Relaxed structures: P-3m1 SrMg2Bi2(0001) on Pnnm CaBr2(100)

3 cells of SrMg2Bi2(0001) on 2 of CaBr2(100), with [01-10] along [01-1]; the film is strained by +4.3% and −4.1% in the plane and +0.3% along its normal. The learned potential PET-MAD placed the film on the substrate, for up to three pairs of terminations. DFT then relaxed up to 6 Å on each side of the interface, with the rest of the substrate held and the rest of the film rigid, and the same atoms of each slab alone.

The interface (18 Bi, 24 Br, 12 Ca, 18 Mg and 9 Sr atoms), relaxed in r2SCAN+rVV10:
81
Lattice="4.3331 6.8963 0 -4.3331 6.8963 0 0 0 56" pbc="T T F"
Br 0 2.898 6.658
Br 0 9.795 6.658
Ca -2.166 10.275 8.371
Ca 2.167 10.275 8.371
Br -2.168 7.845 9.932
Br 2.165 7.845 9.932
Br 0 4.471 10.014
Br 0 11.367 10.014
Ca -0.002 6.867 11.603
Ca -0.002 13.764 11.603
Br -2.166 5.697 13.096
Br 2.166 5.697 13.096
Br 0 2.249 13.424
Br 0 9.145 13.424
Ca -2.167 3.448 14.909
Ca 2.167 3.448 14.909
Br 0 4.648 16.394
Br 0 11.544 16.394
Br -2.166 8.096 16.721
Br 2.166 8.096 16.721
Ca 0 0 18.207
Ca 0 6.896 18.207
Br -2.166 5.697 19.692
Br 2.166 5.697 19.692
Br 0 2.249 20.019
Br 0 9.145 20.019
Ca -2.137 10.347 21.523
Ca 2.136 10.359 21.546
Br -0.024 11.995 22.554
Br 0.022 4.855 22.724
Br 2.005 8.369 23.722
Br -2.002 8.478 23.909
Ca -0.006 0.145 24.825
Ca -0.027 6.58 25.046
Br -2.384 4.954 25.446
Br 2.35 5.116 25.6
Mg -1.86 4.049 27.802
Mg 2.608 6.119 27.984
Mg -1.699 8.729 27.969
Bi -0.227 1.669 28.147
Bi -0.24 6.357 28.539
Bi -0.205 10.857 28.981
Sr 1.168 3.979 30.708
Sr -3.092 6.35 30.7
Sr 1.278 8.544 30.735
Bi -1.618 3.991 32.723
Bi 2.715 6.29 32.723
Bi -1.618 8.588 32.723
Mg -0.121 1.692 33.687
Mg -0.121 6.29 33.687
Mg -0.121 10.887 33.687
Mg -1.658 3.99 35.67
Mg 2.675 6.288 35.67
Mg -1.658 8.587 35.67
Bi -0.164 1.691 36.637
Bi -0.164 6.289 36.637
Bi -0.164 10.887 36.637
Sr 1.276 3.99 38.665
Sr -3.057 6.289 38.665
Sr 1.276 8.587 38.665
Bi -1.618 3.991 40.689
Bi 2.715 6.29 40.689
Bi -1.618 8.588 40.689
Mg -0.121 1.692 41.653
Mg -0.121 6.29 41.653
Mg -0.121 10.887 41.653
Mg -1.658 3.99 43.636
Mg 2.675 6.288 43.636
Mg -1.658 8.587 43.636
Bi -0.164 1.691 44.603
Bi -0.164 6.289 44.603
Bi -0.164 10.887 44.603
Sr 1.312 3.988 46.645
Sr -3.021 6.287 46.645
Sr 1.312 8.586 46.645
Bi -1.595 3.987 48.782
Bi 2.738 6.285 48.782
Bi -1.595 8.584 48.782
Mg -0.083 1.691 49.354
Mg -0.083 6.289 49.354
Mg -0.083 10.886 49.354

The strained slab of P-3m1 SrMg2Bi2(0001) alone (18 Bi, 18 Mg and 9 Sr atoms), relaxed in r2SCAN+rVV10:
45
Lattice="4.3331 6.8963 0 -4.3331 6.8963 0 0 0 34.56" pbc="T T F"
Mg -1.707 3.997 6.568
Mg 2.625 6.297 6.569
Mg -1.708 8.596 6.568
Bi -0.19 1.698 7.166
Bi -0.191 6.297 7.166
Bi -0.19 10.895 7.165
Sr 1.232 3.997 9.325
Sr -3.1 6.296 9.323
Sr 1.232 8.595 9.323
Bi -1.617 3.997 11.34
Bi 2.716 6.296 11.34
Bi -1.617 8.595 11.34
Mg -0.121 1.699 12.304
Mg -0.121 6.296 12.304
Mg -0.121 10.894 12.304
Mg -1.657 3.996 14.287
Mg 2.676 6.295 14.287
Mg -1.657 8.594 14.287
Bi -0.163 1.698 15.254
Bi -0.163 6.295 15.254
Bi -0.163 10.893 15.254
Sr 1.277 3.996 17.282
Sr -3.056 6.295 17.282
Sr 1.277 8.594 17.282
Bi -1.617 3.997 19.306
Bi 2.716 6.296 19.306
Bi -1.617 8.595 19.306
Mg -0.121 1.699 20.27
Mg -0.121 6.296 20.27
Mg -0.121 10.894 20.27
Mg -1.657 3.996 22.253
Mg 2.676 6.295 22.253
Mg -1.657 8.594 22.253
Bi -0.163 1.698 23.22
Bi -0.163 6.295 23.22
Bi -0.163 10.893 23.22
Sr 1.313 3.994 25.262
Sr -3.02 6.293 25.262
Sr 1.313 8.592 25.262
Bi -1.594 3.993 27.399
Bi 2.739 6.292 27.399
Bi -1.594 8.591 27.399
Mg -0.082 1.698 27.971
Mg -0.082 6.295 27.971
Mg -0.082 10.893 27.971
